Relaxed structures from a DFT study of these cases:
- an O vacancy with added N near the interface of amorphous HfO2 on amorphous InGa3Zn2O8
- an O vacancy near the interface of amorphous HfO2 on amorphous InGa3Zn2O8

They can include metastable forms and reference structures, such as a clean host or a free molecule. Learned potentials proposed many of the starting structures, and made any amorphous part.

A periodic cell (Ga30Hf40In10NO159Zn20, charge -1), relaxed in r2SCAN:
260
Lattice="11 0 0 0 11 0 0 0 25.96" pbc="T T T"
O 6.206 8.475 0.037
Ga 0.852 4.856 0.16
O 0.621 1.348 0.391
Ga 1.781 9.381 0.549
O 4.28 0.004 0.663
O 4.486 5.763 0.775
O 10.256 5.851 0.939
O 0.437 8.134 0.863
O 3.402 8.472 0.93
Zn 4.772 1.905 0.955
In 9.732 2.45 1.073
O 7.71 9.983 1.308
Zn 7.283 0.869 1.688
O 1.806 5.527 1.659
O 7.162 5.864 1.699
Zn 7.064 7.982 1.754
In 9.792 9.809 1.805
O 1.056 10.394 1.954
Ga 1.405 1.31 2.132
O 6.207 2.633 2.133
Zn 5.679 4.588 2.052
Ga 4.492 9.778 2.083
O 3.159 2.043 2.172
Ga 0.49 6.788 2.256
O 8.99 7.783 2.345
O 0.588 3.048 2.385
O 9.345 0.87 2.459
O 8.902 3.74 2.545
Ga 8.878 5.632 2.516
In 3.45 6.769 2.476
Zn 2.608 3.857 2.685
O 5.218 8.083 2.865
O 5.774 0.064 2.972
O 1.696 7.857 3.162
O 4.224 4.888 3.384
O 3.352 10.173 3.49
Zn 7.538 2.896 3.597
O 10.576 5.817 3.555
Zn 4.062 1.027 3.687
Ga 1.511 9.668 3.731
Ga 0.141 4.084 3.879
O 10.305 9.641 3.975
O 1.174 0.769 4.075
O 8.164 6.045 4.291
In 10.084 0.799 4.489
In 9.053 7.95 4.488
Ga 6.745 10.648 4.454
O 1.875 4.277 4.567
Ga 5.45 7.873 4.711
O 7.095 8.884 4.704
O 8.025 0.956 4.937
O 3.462 6.886 4.878
O 10.225 2.972 5.027
O 6.614 3.542 5.105
Ga 3.454 5.033 5.164
O 3.687 1.98 5.26
Ga 7.213 5.181 5.554
O 1.621 9.32 5.595
O 5.887 6.424 5.721
O 5.863 0.239 5.963
In 1.912 1.245 6.015
Ga 2.753 8.017 6.122
Zn 5.069 2.893 6.174
O 4.571 8.68 6.34
O 9.739 7.895 6.452
O 10.816 0.327 6.555
Zn 0.009 9.32 6.676
Ga 7.452 1.095 6.756
Ga 10.444 3.397 6.796
O 4.072 4.518 6.842
Ga 4.744 10.37 7.103
O 1.06 2.656 7.308
O 10.54 5.145 7.285
O 7.944 5.178 7.274
O 3.038 0.013 7.39
Zn 5.656 7.224 7.417
O 6.317 2.309 7.574
O 9.094 2.312 7.571
Ga 9.123 6.608 7.618
O 2.041 7.417 7.708
O 8.316 10.749 7.777
Ga 9.927 0.629 8.204
O 7.412 7.637 8.218
Zn 0.934 5.867 8.278
O 5.786 10.388 8.601
In 7.693 3.592 8.681
O 0.402 9.8 8.654
Ga 4.204 4.65 8.777
Ga 7.451 9.407 8.847
O 4.551 6.648 8.888
Ga 2.203 10.325 8.891
Zn 1.772 2.648 9.016
O 3.774 2.847 9.137
Zn 5.474 1.515 9.176
O 10.211 6.888 9.209
Ga 2.857 7.377 9.444
O 6.009 4.61 9.569
O 2.378 5.446 9.59
O 3.467 9.166 9.569
O 1.95 0.764 9.96
O 9.921 0.991 10.037
Ga 10.727 8.679 10.013
O 7.182 2.032 10.09
O 8.95 9.322 10.12
In 6.33 6.621 10.191
O 8.869 4.145 10.444
O 6.43 8.814 10.473
O 1.349 7.818 10.595
Ga 9.57 5.852 10.679
Ga 4.872 9.869 10.677
O 4.84 0.689 10.773
O 1.153 3.13 10.761
Ga 8.316 0.911 11.012
Zn 0.502 0.432 11.144
In 3.318 1.989 11.201
O 8.161 6.846 11.168
Ga 1.862 4.795 11.422
Zn 7.242 3.448 11.571
O 3.566 4.018 11.671
O 10.986 5.301 11.689
Ga 7.959 8.793 11.68
O 0.094 9.585 11.844
O 5.101 6.661 11.877
In 10.293 3.122 12.031
O 7.685 10.664 12.203
O 4.531 9.348 12.39
O 8.378 2.078 12.498
Ga 4.754 5.039 12.542
Ga 1.154 8.019 12.49
O 0.011 1.273 12.822
O 2.123 6.301 12.81
O 2.833 0.917 12.914
O 6.238 4.08 12.989
Zn 5.711 8.04 13.202
O 1.313 3.705 13.331
O 10.605 7.387 13.397
O 7.615 8.22 13.368
Zn 10.394 10.39 13.464
Zn 3.474 10.199 13.639
O 9.737 4.165 13.821
Hf 0.262 5.5 13.883
O 2.126 8.596 14.046
Hf 7.426 0.782 14.099
Hf 1.604 1.927 14.107
O 4.311 5.228 14.38
Zn 8.95 7.448 14.533
O 5.758 2.006 14.736
Hf 3.195 6.909 14.712
O 8.942 10.656 14.719
O 4.94 7.916 14.974
O 0.55 10.762 15.038
Hf 5.739 3.996 15.089
O 8.495 2.11 15.334
O 6.144 10.58 15.265
O 1.677 5.657 15.366
O 3.08 2.45 15.479
O 3.3 10.561 15.523
O 7.352 5.004 15.561
O 10.087 5.931 15.615
O 0.452 2.157 15.765
Hf 9.13 4.075 15.824
Hf 9.968 0.83 16.097
Hf 4.623 0.951 16.126
O 7.994 7.904 16.134
Hf 1.573 9.436 16.16
Hf 6.187 8.82 16.439
O 2.73 7.659 16.599
O 0.015 8.08 16.711
Hf 1.864 2.978 17.147
O 5.419 3.953 17.082
O 10.985 4.1 17.056
Hf 0.706 6.181 17.098
O 10.127 10.355 17.477
O 5.96 1.193 17.606
O 5.512 7.161 17.59
Hf 9.142 8.463 17.746
O 8.469 4.257 17.753
O 3.497 1.825 17.862
O 9.548 1.815 17.864
O 4.937 9.701 17.894
O 7.497 9.664 17.909
O 2.139 10.082 17.893
O 2.216 4.813 18.006
Hf 6.826 5.532 17.97
Hf 3.716 8.047 18.439
O 1.067 1.786 18.563
O 8.266 6.831 18.71
Hf 5.27 2.821 18.857
Hf 10.106 3.627 18.911
O 10.783 5.744 18.922
O 1.685 7.484 18.981
Hf 10.076 0.387 19.238
Hf 6.415 10.929 19.208
Hf 2.676 0.485 19.306
O 10.164 8.423 19.544
N 6.203 4.616 19.636
O 3.864 6.432 19.681
O 6.92 1.994 19.796
Hf 1.824 5.593 19.935
O 4.615 0.924 19.991
O 3.271 9.395 20.083
O 8.375 10.77 20.098
O 0.777 10.756 20.157
O 0.782 3.872 20.327
O 9.91 2.045 20.422
O 4.056 3.43 20.429
O 8.975 4.512 20.353
Hf 9.479 6.517 20.47
Hf 0.996 8.752 20.494
O 6.131 9.748 20.915
O 2.348 1.521 21.148
Hf 7.485 3.372 21.157
Hf 4.79 5.293 21.189
O 0.423 6.787 21.271
O 8.056 7.704 21.339
Hf 0.568 2.259 21.516
O 2.663 5.608 21.767
Hf 8.086 9.651 21.804
Hf 4.373 9.041 21.866
O 10.251 9.474 21.934
Hf 4.182 2.005 21.996
O 5.288 7.192 22.02
O 6.63 4.937 22.167
O 2.28 8.451 22.152
O 6.189 2.171 22.462
O 4.241 10.96 22.529
O 9.151 5.811 22.563
O 8.657 2.847 22.851
O 4.219 3.961 22.91
Hf 7.222 6.73 22.987
O 0.502 3.462 23.111
Hf 1.63 6.773 23.075
O 0.413 0.94 23.239
O 7.107 8.786 23.471
O 8.654 10.79 23.482
Hf 10.647 10.157 23.732
Hf 9.675 4.317 23.779
O 3.165 1.712 24.02
O 0.336 8.221 23.98
O 4.235 8.921 24.025
Hf 7.108 2.247 24.338
O 3.074 6.364 24.436
O 0.293 5.799 24.505
O 5.759 5.997 24.516
Hf 3.93 10.864 24.553
O 6.066 0.356 24.684
Hf 1.272 2.168 24.668
Hf 4.132 4.498 24.775
O 8.364 6.796 24.819
O 8.047 3.982 25.001
O 1.911 10.327 24.96
Hf 7.482 9.985 25.133
O 5.435 3.041 25.393
Hf 10.169 7.364 25.379
Hf 4.596 7.473 25.381
O 10.664 3.498 25.497
O 2.325 3.821 25.477
O 9.592 9.452 25.488
Zn 7.219 5.5 25.795
O 8.193 1.34 25.868

A periodic cell (Ga30Hf40In10NO159Zn20, net moment 1 μB), relaxed in r2SCAN:
260
Lattice="11 0 0 0 11 0 0 0 25.96" pbc="T T T"
O 6.295 8.365 0.005
Ga 0.876 4.837 0.189
O 0.639 1.324 0.386
Ga 1.818 9.35 0.551
O 4.526 5.731 0.732
O 4.284 10.977 0.664
O 0.525 8.057 0.825
O 3.454 8.444 0.908
Zn 4.771 1.877 0.986
O 10.277 5.825 0.951
In 9.748 2.425 1.099
O 7.695 9.95 1.321
Zn 7.286 0.841 1.715
O 1.837 5.497 1.677
O 7.185 5.85 1.709
Zn 7.081 7.957 1.789
In 9.789 9.799 1.826
O 1.05 10.356 1.943
Ga 1.413 1.281 2.135
O 6.222 2.608 2.139
Zn 5.712 4.562 2.071
Ga 4.503 9.761 2.094
O 3.165 2.016 2.185
Ga 0.513 6.764 2.268
O 9.033 7.772 2.337
O 0.598 3.022 2.392
O 9.345 0.844 2.474
Ga 8.901 5.597 2.526
In 3.475 6.753 2.456
O 8.902 3.71 2.555
Zn 2.636 3.83 2.703
O 5.234 8.066 2.861
O 5.775 0.045 2.987
O 1.718 7.841 3.157
O 4.247 4.89 3.376
O 3.351 10.151 3.485
Zn 7.552 2.858 3.621
O 10.595 5.789 3.561
Zn 4.062 0.998 3.708
Ga 1.51 9.647 3.735
Ga 0.171 4.061 3.892
O 10.314 9.626 3.986
O 1.18 0.744 4.071
O 8.178 6.035 4.287
In 10.091 0.784 4.506
In 9.065 7.935 4.491
Ga 6.751 10.634 4.471
O 1.906 4.263 4.57
Ga 5.449 7.864 4.716
O 7.104 8.868 4.693
O 8.026 0.956 4.941
O 3.479 6.888 4.88
O 10.243 2.956 5.035
O 6.609 3.541 5.102
Ga 3.477 5.038 5.167
O 3.691 1.959 5.272
Ga 7.221 5.173 5.551
O 1.627 9.309 5.599
O 5.899 6.418 5.723
O 5.875 0.222 5.982
In 1.912 1.227 6.022
Ga 2.764 8.012 6.131
Zn 5.07 2.885 6.177
O 4.58 8.676 6.349
O 9.741 7.888 6.457
O 10.819 0.315 6.557
Zn 0.017 9.307 6.683
Ga 7.46 1.091 6.769
Ga 10.45 3.386 6.806
O 4.084 4.515 6.845
Ga 4.748 10.363 7.121
O 1.065 2.642 7.312
O 10.54 5.135 7.296
O 7.943 5.176 7.274
O 3.04 0.004 7.401
Zn 5.664 7.216 7.42
O 6.319 2.307 7.576
O 9.097 2.3 7.572
Ga 9.124 6.602 7.622
O 2.041 7.421 7.715
O 8.32 10.739 7.788
Ga 9.935 0.615 8.213
O 7.41 7.632 8.239
Zn 0.935 5.87 8.278
O 5.784 10.387 8.626
In 7.699 3.59 8.675
O 0.394 9.815 8.662
Ga 4.214 4.652 8.781
O 4.553 6.641 8.89
Ga 7.454 9.406 8.866
Ga 2.202 10.325 8.904
Zn 1.777 2.646 9.02
O 3.776 2.854 9.15
Zn 5.469 1.521 9.182
O 10.207 6.894 9.21
Ga 2.857 7.379 9.454
O 6.02 4.608 9.591
O 2.373 5.456 9.598
O 3.469 9.166 9.577
O 1.955 0.766 9.974
O 9.917 0.997 10.045
Ga 10.724 8.685 10.018
O 7.187 2.028 10.082
O 8.951 9.319 10.139
In 6.335 6.63 10.194
O 8.87 4.153 10.443
O 6.436 8.821 10.497
O 1.343 7.837 10.602
Ga 9.563 5.865 10.678
Ga 4.875 9.88 10.677
O 4.846 0.703 10.791
O 1.136 3.135 10.757
Ga 8.313 0.913 11.019
Zn 0.499 0.443 11.151
In 3.317 1.993 11.213
O 8.157 6.848 11.199
Ga 1.848 4.799 11.41
Zn 7.21 3.456 11.54
O 3.546 4.025 11.682
O 10.987 5.323 11.682
Ga 7.965 8.787 11.706
O 5.083 6.687 11.867
O 0.09 9.606 11.863
In 10.267 3.139 12.006
O 7.709 10.662 12.224
O 4.525 9.373 12.394
O 8.338 2.093 12.502
Ga 4.733 5.066 12.527
Ga 1.138 8.044 12.497
O 10.965 1.289 12.82
O 2.116 6.328 12.822
O 2.797 0.935 12.927
O 6.229 4.114 12.966
Zn 5.695 8.057 13.196
O 1.291 3.72 13.326
O 10.587 7.408 13.401
O 7.601 8.23 13.405
Zn 10.363 10.403 13.471
Zn 3.46 10.224 13.636
O 9.714 4.196 13.795
Hf 0.256 5.524 13.863
Hf 7.408 0.8 14.089
Hf 1.544 1.938 14.1
O 2.105 8.627 14.062
O 4.303 5.248 14.373
Zn 8.904 7.407 14.559
O 5.716 2.023 14.711
Hf 3.179 6.929 14.709
O 8.919 10.667 14.747
Hf 5.743 4.016 15.042
O 4.915 7.953 14.97
O 0.538 10.82 15.053
O 8.454 2.127 15.334
O 6.117 10.617 15.263
O 1.661 5.673 15.365
O 3.008 2.426 15.5
O 7.354 5.048 15.54
O 3.305 10.569 15.534
O 10.074 5.951 15.605
O 0.357 2.231 15.743
Hf 9.162 4.062 15.793
Hf 9.936 0.853 16.108
Hf 4.593 0.99 16.122
O 7.913 7.808 16.208
Hf 1.566 9.473 16.153
Hf 6.157 8.878 16.428
O 2.687 7.678 16.601
O 10.981 8.12 16.691
O 5.389 3.987 17.024
O 10.965 4.136 17.063
Hf 0.689 6.219 17.079
Hf 1.823 3 17.152
O 5.451 7.217 17.541
O 10.143 10.399 17.507
O 5.957 1.226 17.606
O 8.454 4.31 17.69
Hf 6.922 5.728 17.701
Hf 9.149 8.516 17.742
O 9.506 1.849 17.884
O 3.492 1.878 17.89
O 4.943 9.739 17.923
O 7.505 9.729 17.871
O 2.153 10.101 17.896
O 2.186 4.832 18.014
Hf 3.676 8.093 18.432
O 1.032 1.788 18.557
O 8.267 6.877 18.688
Hf 5.295 2.866 18.794
Hf 10.045 3.663 18.896
O 10.75 5.775 18.906
O 1.645 7.524 18.98
Hf 6.407 10.949 19.21
Hf 10.071 0.435 19.257
Hf 2.676 0.51 19.32
N 6.053 4.895 19.406
O 10.137 8.459 19.542
O 3.815 6.472 19.677
O 6.927 2.106 19.796
Hf 1.78 5.628 19.922
O 4.635 0.933 19.993
O 3.254 9.429 20.094
O 8.361 10.812 20.118
O 8.814 4.535 20.237
O 0.772 10.8 20.181
O 0.711 3.908 20.321
O 4.166 3.439 20.413
Hf 9.466 6.5 20.444
O 9.834 2.1 20.477
Hf 0.969 8.78 20.514
O 6.143 9.743 20.925
O 2.359 1.61 21.136
Hf 4.761 5.326 21.164
Hf 7.66 3.208 21.305
O 0.407 6.803 21.267
O 8.063 7.684 21.319
Hf 0.554 2.301 21.536
O 2.643 5.575 21.747
Hf 8.101 9.627 21.807
Hf 4.373 9.04 21.863
O 10.268 9.477 21.93
Hf 4.219 2.009 21.982
O 6.663 4.874 21.951
O 5.306 7.177 22.022
O 2.289 8.432 22.15
O 6.245 2.122 22.503
O 9.148 5.692 22.459
O 4.23 10.958 22.518
O 4.258 3.952 22.895
Hf 7.244 6.661 22.935
O 8.727 2.785 22.972
O 0.483 3.475 23.134
Hf 1.636 6.753 23.071
O 0.427 0.929 23.231
O 7.205 8.691 23.49
O 8.664 10.754 23.493
Hf 10.658 10.147 23.741
Hf 9.657 4.381 23.888
O 3.171 1.707 24.019
O 0.321 8.196 23.961
O 4.283 8.916 24.015
Hf 7.112 2.187 24.414
O 3.109 6.347 24.402
O 0.32 5.783 24.517
O 5.8 5.945 24.455
Hf 3.927 10.856 24.554
O 6.074 0.298 24.695
Hf 1.274 2.167 24.666
O 8.487 6.556 24.721
Hf 4.147 4.463 24.773
O 1.925 10.286 24.952
O 8.022 3.927 25.06
Hf 7.495 9.938 25.15
Hf 4.637 7.442 25.349
O 5.425 2.989 25.404
Hf 10.194 7.35 25.395
O 10.677 3.487 25.533
O 2.336 3.811 25.473
O 9.599 9.405 25.509
Zn 7.201 5.485 25.808
O 8.216 1.276 25.895

A periodic cell (Ga30Hf40In10NO159Zn20, charge +1), relaxed in r2SCAN:
260
Lattice="11 0 0 0 11 0 0 0 25.96" pbc="T T T"
Ga 0.872 4.835 0.194
O 0.654 1.318 0.367
Ga 1.837 9.341 0.558
O 4.55 5.716 0.688
O 4.306 10.97 0.651
O 0.607 7.997 0.796
O 10.291 5.816 0.944
O 3.481 8.442 0.9
Zn 4.779 1.875 0.997
In 9.75 2.425 1.108
O 7.684 9.945 1.346
O 1.857 5.492 1.676
O 7.198 5.863 1.706
Zn 7.289 0.851 1.75
Zn 7.093 7.957 1.801
In 9.787 9.813 1.853
O 1.037 10.345 1.93
Ga 1.413 1.282 2.129
O 6.23 2.61 2.146
Zn 5.741 4.559 2.087
Ga 4.523 9.771 2.101
O 3.167 2.015 2.175
Ga 0.528 6.757 2.275
O 9.065 7.772 2.33
O 0.592 3.02 2.381
O 9.339 0.853 2.482
Ga 8.905 5.592 2.544
In 3.48 6.762 2.468
O 8.889 3.709 2.553
Zn 2.652 3.831 2.696
O 5.242 8.071 2.857
O 5.775 0.056 2.999
O 1.72 7.85 3.159
O 4.261 4.907 3.359
O 3.346 10.163 3.465
Zn 7.561 2.857 3.65
O 10.602 5.779 3.556
Zn 4.056 1.004 3.719
Ga 1.508 9.661 3.733
Ga 0.186 4.056 3.895
O 10.309 9.64 3.993
O 1.181 0.754 4.057
O 8.18 6.042 4.294
In 10.093 0.798 4.518
In 9.067 7.943 4.497
Ga 6.753 10.655 4.489
O 1.923 4.265 4.551
Ga 5.458 7.882 4.717
O 7.111 8.887 4.681
O 8.026 0.986 4.944
O 3.484 6.897 4.869
O 10.242 2.967 5.038
O 6.596 3.561 5.105
Ga 3.488 5.047 5.16
O 3.689 1.978 5.272
Ga 7.218 5.186 5.569
O 1.625 9.328 5.589
O 5.906 6.443 5.728
O 5.878 0.251 5.99
In 1.904 1.257 6.022
Ga 2.76 8.028 6.113
Zn 5.069 2.892 6.196
O 4.573 8.701 6.331
O 9.735 7.908 6.461
O 10.823 0.34 6.552
Zn 0.017 9.326 6.679
Ga 7.478 1.12 6.785
Ga 10.429 3.404 6.814
O 4.089 4.537 6.837
Ga 4.735 10.386 7.114
O 1.054 2.673 7.31
O 7.93 5.186 7.295
O 10.519 5.158 7.287
O 3.027 0.03 7.399
Zn 5.648 7.24 7.423
O 6.325 2.324 7.594
O 9.093 2.315 7.599
Ga 9.103 6.625 7.625
O 2.013 7.457 7.691
O 8.33 10.763 7.8
Ga 9.956 0.618 8.236
O 7.399 7.654 8.237
Zn 0.906 5.907 8.263
O 5.784 10.398 8.608
In 7.685 3.61 8.725
O 0.36 9.875 8.66
Ga 4.204 4.685 8.771
O 4.531 6.679 8.892
Ga 7.439 9.426 8.86
Ga 2.182 10.373 8.909
Zn 1.745 2.689 9.024
O 3.757 2.887 9.125
Zn 5.503 1.502 9.178
O 10.177 6.925 9.211
Ga 2.827 7.419 9.425
O 5.992 4.638 9.578
O 2.346 5.498 9.572
O 3.448 9.199 9.556
O 1.947 0.81 9.987
Ga 10.69 8.732 10.014
O 9.933 1.032 10.076
O 7.172 2.059 10.137
O 8.916 9.37 10.149
In 6.327 6.644 10.186
O 8.819 4.178 10.509
O 6.4 8.828 10.496
O 1.319 7.893 10.577
Ga 9.534 5.889 10.683
Ga 4.844 9.881 10.679
O 4.833 0.698 10.764
O 1.121 3.188 10.763
Ga 8.311 0.91 11.009
Zn 0.524 0.507 11.208
In 3.361 2.066 11.15
O 8.144 6.892 11.206
Ga 1.841 4.879 11.38
Zn 7.242 3.451 11.678
O 3.522 4.09 11.665
O 10.979 5.375 11.66
Ga 7.92 8.816 11.708
O 0.068 9.658 11.842
O 5.174 6.628 11.919
In 10.315 3.125 12.033
O 7.638 10.692 12.215
O 4.45 9.346 12.385
O 8.421 2.058 12.523
Ga 1.124 8.104 12.475
Ga 4.787 5.009 12.557
O 2.08 6.392 12.778
O 2.941 1.089 12.925
O 0.11 1.32 12.944
O 6.066 3.829 13.095
Zn 5.667 8.061 13.193
O 1.249 3.801 13.344
O 10.569 7.479 13.391
O 7.569 8.274 13.417
Zn 10.325 10.436 13.452
Zn 3.418 10.295 13.587
O 9.61 4.269 13.711
Hf 0.18 5.569 13.814
O 2.101 8.675 14.044
Hf 7.411 0.847 14.078
Hf 1.765 2.1 14.132
O 4.228 5.272 14.342
Zn 8.945 7.558 14.543
Hf 3.128 6.941 14.649
O 8.845 10.695 14.741
O 5.744 1.894 14.941
O 4.889 7.915 14.969
O 0.291 10.526 15.121
Hf 5.322 3.836 15.228
O 6.14 10.482 15.234
O 8.56 2.153 15.309
O 1.599 5.731 15.287
O 3.071 10.811 15.431
O 3.195 2.871 15.501
O 7.037 4.93 15.6
O 9.993 5.953 15.564
Hf 8.893 4.167 15.661
O 0.708 1.908 15.847
Hf 9.972 0.833 16.087
Hf 1.552 9.439 16.136
O 7.963 7.764 16.218
Hf 4.736 0.616 16.275
Hf 6.174 8.741 16.375
O 2.655 7.659 16.581
O 10.939 8.086 16.756
O 10.969 4.04 16.902
Hf 0.603 6.161 16.985
Hf 1.912 2.977 17.182
O 5.313 4.045 17.271
O 4.795 9.815 17.542
O 9.994 10.384 17.545
O 8.463 4.343 17.645
O 5.442 7.226 17.631
O 6.055 1.192 17.708
Hf 6.825 5.631 17.809
Hf 9.11 8.482 17.796
O 3.511 1.769 17.881
O 9.55 1.831 17.88
O 2.158 10.064 17.903
O 2.115 4.851 17.983
O 7.392 9.607 17.97
Hf 3.611 8.133 18.398
O 1.036 1.785 18.661
Hf 10.118 3.633 18.764
O 10.724 5.775 18.841
O 8.178 6.828 18.756
Hf 5.305 2.78 18.898
O 1.621 7.595 19.058
Hf 10.165 0.451 19.243
Hf 2.709 0.461 19.348
Hf 6.535 10.954 19.3
N 6.124 4.772 19.624
O 3.726 6.437 19.631
O 10.069 8.395 19.596
O 7.014 2.005 19.853
Hf 1.702 5.659 19.875
O 4.693 0.928 20.026
O 3.483 9.452 20.038
O 8.457 10.791 20.144
O 8.94 4.429 20.172
O 0.825 10.725 20.177
O 0.712 3.903 20.273
O 4.097 3.394 20.429
Hf 9.386 6.408 20.413
O 9.832 2.064 20.538
Hf 0.843 8.735 20.58
O 6.229 9.741 20.99
O 6.606 4.743 21.058
Hf 4.58 5.328 21.112
O 2.39 1.56 21.171
Hf 7.893 3.058 21.274
O 0.29 6.733 21.322
O 8.161 7.688 21.405
Hf 0.602 2.331 21.518
O 2.554 5.525 21.724
Hf 4.423 9.04 21.849
Hf 8.196 9.643 21.845
Hf 4.25 2.011 22.01
O 5.338 7.111 21.987
O 10.319 9.491 21.983
O 2.316 8.378 22.073
O 8.763 5.436 22.423
O 6.306 2.201 22.504
O 4.262 10.948 22.516
O 4.329 4.001 22.883
Hf 7.21 6.769 22.973
O 8.78 2.697 23.073
O 0.481 3.489 23.119
Hf 1.634 6.736 23.075
O 0.461 0.936 23.229
O 7.24 8.702 23.519
O 8.716 10.741 23.539
Hf 10.726 10.165 23.807
Hf 9.619 4.371 23.922
O 3.198 1.716 24.015
O 0.357 8.199 23.974
O 4.301 8.9 24.002
Hf 7.121 2.172 24.432
O 5.839 5.928 24.404
O 3.132 6.348 24.373
O 0.291 5.772 24.485
Hf 3.939 10.846 24.55
O 6.085 0.286 24.668
Hf 1.28 2.184 24.656
O 8.533 6.55 24.69
Hf 4.161 4.459 24.787
O 1.93 10.271 24.945
O 8.02 3.912 25.113
Hf 7.523 9.97 25.198
O 5.423 2.976 25.404
Hf 4.645 7.44 25.363
Hf 10.222 7.354 25.413
O 10.68 3.477 25.535
O 2.335 3.832 25.452
O 9.64 9.408 25.557
Zn 7.22 5.508 25.806
O 8.212 1.227 25.908
O 6.325 8.346 25.949
